Relaxed structures: C2/m TaAs2(20-1) on R-3m SrNiF6(10-10)

4 cells of TaAs2(20-1) on 2 of SrNiF6(10-10), with [010] along [1-210]; the film is strained by +3.4% and −2.9% in the plane and +0.2% along its normal. The learned potential PET-MAD placed the film on the substrate, for up to three pairs of terminations. DFT then relaxed up to 6 Å on each side of the interface, with the rest of the substrate held and the rest of the film rigid, and the same atoms of each slab alone.

The interface (48 As, 108 F, 18 Ni, 18 Sr and 24 Ta atoms), relaxed in r2SCAN+rVV10:
216
Lattice="0 7.0419 0 -13.2033 0 0 0 0 46.08" pbc="T T F"
F -8.889 7.032 6.506
F -2.288 7.032 6.506
F -6.677 1.197 7.15
F -0.075 1.197 7.15
F -6.668 5.846 7.162
F -0.066 5.846 7.162
Ni -7.754 0 7.859
Ni -1.152 0 7.859
Sr -11.08 0 8.101
Sr -4.478 0 8.101
F -8.814 1.268 8.579
F -2.213 1.268 8.579
F -6.665 3.511 8.585
F -0.064 3.511 8.585
F -8.81 5.772 8.585
F -2.208 5.772 8.585
F -11.081 2.315 9.127
F -4.479 2.315 9.127
F -11.085 4.729 9.121
F -4.483 4.729 9.121
F -6.694 0.005 9.314
F -0.092 0.005 9.314
Ni -12.121 3.522 9.916
Ni -5.519 3.522 9.916
Sr -8.774 3.521 10.012
Sr -2.172 3.521 10.012
F -10.989 7.038 10.636
F -4.387 7.038 10.636
F -13.134 2.296 10.697
F -6.532 2.296 10.697
F -13.135 4.75 10.691
F -6.533 4.75 10.691
F -8.847 1.223 11.313
F -2.245 1.223 11.313
F -10.978 3.526 11.296
F -4.377 3.526 11.296
F -8.844 5.82 11.318
F -2.242 5.82 11.318
Ni -9.906 0 12.045
Sr -6.615 0 12.021
Ni -3.305 0 12.045
Sr -0.014 0 12.021
F -10.976 1.227 12.749
F -4.374 1.227 12.749
F -8.775 3.521 12.656
F -2.174 3.521 12.656
F -10.976 5.815 12.749
F -4.374 5.815 12.749
F -6.629 2.294 13.364
F -0.027 2.294 13.364
F -6.629 4.748 13.364
F -0.027 4.748 13.364
F -8.829 0 13.457
F -2.227 0 13.457
Sr -11.003 3.521 14.073
Ni -7.702 3.521 14.073
Sr -4.401 3.521 14.073
Ni -1.1 3.521 14.073
F -13.176 0 14.689
F -6.575 0 14.689
F -8.775 2.294 14.782
F -2.174 2.294 14.782
F -8.775 4.748 14.782
F -2.174 4.748 14.782
F -11.03 1.227 15.397
F -4.428 1.227 15.397
F -11.03 5.815 15.397
F -4.428 5.815 15.397
F -6.629 3.521 15.49
F -0.027 3.521 15.49
Ni -12.103 0 16.106
Sr -8.802 0 16.106
Ni -5.501 0 16.106
Sr -2.2 0 16.106
F -10.976 3.521 16.722
F -4.374 3.521 16.722
F -13.176 1.227 16.814
F -6.575 1.227 16.814
F -13.176 5.815 16.814
F -6.575 5.815 16.814
F -8.829 2.294 17.43
F -2.227 2.294 17.43
F -8.829 4.748 17.43
F -2.227 4.748 17.43
F -11.03 0 17.523
F -4.428 0 17.523
Ni -9.902 3.521 18.139
Sr -6.602 3.521 18.139
Ni -3.301 3.521 18.139
Sr 0 3.521 18.139
F -8.775 0 18.755
F -2.174 0 18.755
F -10.976 2.294 18.847
F -4.374 2.294 18.847
F -10.976 4.748 18.847
F -4.374 4.748 18.847
F -6.629 1.227 19.463
F -0.027 1.227 19.463
F -6.629 5.815 19.463
F -0.027 5.815 19.463
F -8.839 3.507 19.558
F -2.24 3.538 19.566
Sr -4.379 0.029 20.091
Sr -10.98 7.029 20.065
Ni -1.084 0.011 20.177
Ni -7.686 7.036 20.169
F -2.145 1.234 20.93
F -6.667 3.597 20.881
F -8.752 5.799 20.912
F -8.749 1.202 20.978
F -2.145 5.855 20.999
F -0.081 3.377 21.072
F -13.084 0.011 21.547
F -6.522 7.039 21.539
F -4.517 2.4 21.596
F -11.155 4.708 21.591
F -11.064 2.168 21.709
F -4.57 4.906 21.66
Sr -8.915 3.504 22.095
Ni -5.629 3.611 22.329
Sr -2.368 3.661 22.277
Ni -12.133 3.455 22.428
F -6.72 2.347 23.009
F -6.834 4.778 23.107
F -0.067 4.655 23.167
F -13.1 2.232 23.322
F -9.524 6.614 23.275
F -2.496 1.434 23.567
F -4.732 0.172 23.733
F -4.589 3.608 23.744
Sr -7.117 0.082 23.825
F -10.961 3.548 23.756
Sr -0.41 6.962 23.817
F -2.332 5.673 24.08
F -8.911 1.752 24.329
Ni -10.207 0.538 24.593
Ni -3.342 0.439 24.772
F -11.53 6.411 24.855
F -1.87 0.852 25.884
F -8.428 6.275 25.932
F -6.546 1.239 26.012
F -10.802 1.391 26.151
F -4.049 2.856 26.226
F -4.158 6.519 26.153
As -12.68 3.061 27.508
As -6.087 4.718 27.461
As -2.003 4.763 27.555
As -12.663 6.402 27.593
As -5.957 1.201 27.704
As -8.777 3.071 27.66
As -8.819 6.456 27.702
As -2.17 1.172 27.845
Ta -4.042 3.028 28.133
Ta -10.662 1.28 28.17
Ta -4.067 6.416 28.201
Ta -10.733 4.67 28.296
Ta -0.132 1.209 29.426
Ta -6.768 2.997 29.444
Ta -6.795 6.439 29.419
Ta -0.163 4.717 29.537
As -8.696 1.226 29.97
As -2.085 3.019 29.966
As -8.711 4.688 29.984
As -2.086 6.419 29.97
As -4.847 1.192 30.17
As -11.442 2.94 30.224
As -4.869 4.721 30.196
As -11.445 6.501 30.166
As -13.138 1.194 32.135
As -6.528 2.962 32.138
As -6.53 6.473 32.131
As -13.14 4.721 32.17
As -9.331 1.198 32.334
As -2.73 2.959 32.334
As -9.331 4.719 32.334
As -2.73 6.48 32.334
Ta -4.614 1.194 32.94
Ta -11.216 2.954 32.94
Ta -4.614 4.715 32.94
Ta -11.216 6.475 32.94
Ta -7.327 1.199 34.06
Ta -0.725 2.959 34.06
Ta -7.327 4.72 34.06
Ta -0.725 6.481 34.06
As -2.61 1.186 34.66
As -9.211 2.946 34.66
As -2.61 4.707 34.66
As -9.211 6.467 34.66
As -12.024 1.201 34.865
As -5.422 2.962 34.865
As -12.024 4.722 34.865
As -5.422 6.483 34.865
As -7.082 1.198 36.753
As -0.48 2.959 36.753
As -7.082 4.719 36.753
As -0.48 6.48 36.753
As -3.293 1.197 36.96
As -9.895 2.958 36.96
As -3.293 4.718 36.96
As -9.895 6.479 36.96
Ta -11.76 1.198 37.595
Ta -5.158 2.958 37.595
Ta -11.76 4.719 37.595
Ta -5.158 6.479 37.595
Ta -1.32 1.201 38.652
Ta -7.921 2.961 38.652
Ta -1.32 4.722 38.652
Ta -7.921 6.482 38.652
As -9.724 1.202 39.369
As -3.122 2.963 39.369
As -9.724 4.723 39.369
As -3.122 6.484 39.369
As -6.062 1.199 39.486
As -12.664 2.959 39.486
As -6.062 4.72 39.486
As -12.664 6.48 39.486

The strained slab of C2/m TaAs2(20-1) alone (48 As and 24 Ta atoms), relaxed in r2SCAN+rVV10:
72
Lattice="0 7.0419 0 -13.2033 0 0 0 0 25.6" pbc="T T F"
As -5.985 1.242 6.823
As -2.266 1.242 6.833
As -12.587 3.002 6.823
As -8.868 3.002 6.832
As -5.985 4.762 6.823
As -2.266 4.763 6.832
As -12.586 6.523 6.823
As -8.867 6.523 6.834
Ta -10.669 1.242 7.603
Ta -4.067 3.002 7.603
Ta -10.669 4.762 7.603
Ta -4.067 6.523 7.602
Ta -0.222 1.241 8.717
Ta -6.823 3.002 8.717
Ta -0.222 4.762 8.717
Ta -6.823 6.523 8.717
As -8.699 1.241 9.285
As -2.097 3.002 9.285
As -8.699 4.762 9.285
As -2.097 6.523 9.285
As -4.896 1.241 9.504
As -11.497 3.001 9.504
As -4.896 4.762 9.504
As -11.497 6.522 9.504
As -13.146 1.242 11.427
As -6.544 3.003 11.426
As -13.146 4.763 11.427
As -6.544 6.524 11.427
As -9.352 1.244 11.637
As -2.75 3.005 11.637
As -9.352 4.765 11.637
As -2.75 6.526 11.637
Ta -4.634 1.24 12.242
Ta -11.236 3 12.242
Ta -4.634 4.761 12.242
Ta -11.236 6.521 12.242
Ta -7.347 1.245 13.362
Ta -0.745 3.006 13.362
Ta -7.347 4.766 13.362
Ta -0.745 6.527 13.362
As -2.63 1.232 13.963
As -9.232 2.992 13.963
As -2.63 4.753 13.963
As -9.232 6.513 13.963
As -12.044 1.247 14.167
As -5.443 3.008 14.167
As -12.044 4.768 14.167
As -5.443 6.529 14.167
As -7.102 1.244 16.055
As -0.501 3.005 16.055
As -7.102 4.765 16.055
As -0.501 6.526 16.055
As -3.314 1.243 16.262
As -9.915 3.004 16.262
As -3.314 4.764 16.262
As -9.915 6.525 16.262
Ta -11.78 1.244 16.897
Ta -5.179 3.004 16.897
Ta -11.78 4.765 16.897
Ta -5.179 6.525 16.897
Ta -1.34 1.247 17.954
Ta -7.942 3.007 17.954
Ta -1.34 4.768 17.954
Ta -7.942 6.528 17.954
As -9.744 1.248 18.671
As -3.143 3.009 18.671
As -9.744 4.769 18.671
As -3.143 6.53 18.671
As -6.082 1.245 18.788
As -12.684 3.005 18.788
As -6.082 4.766 18.788
As -12.684 6.526 18.788
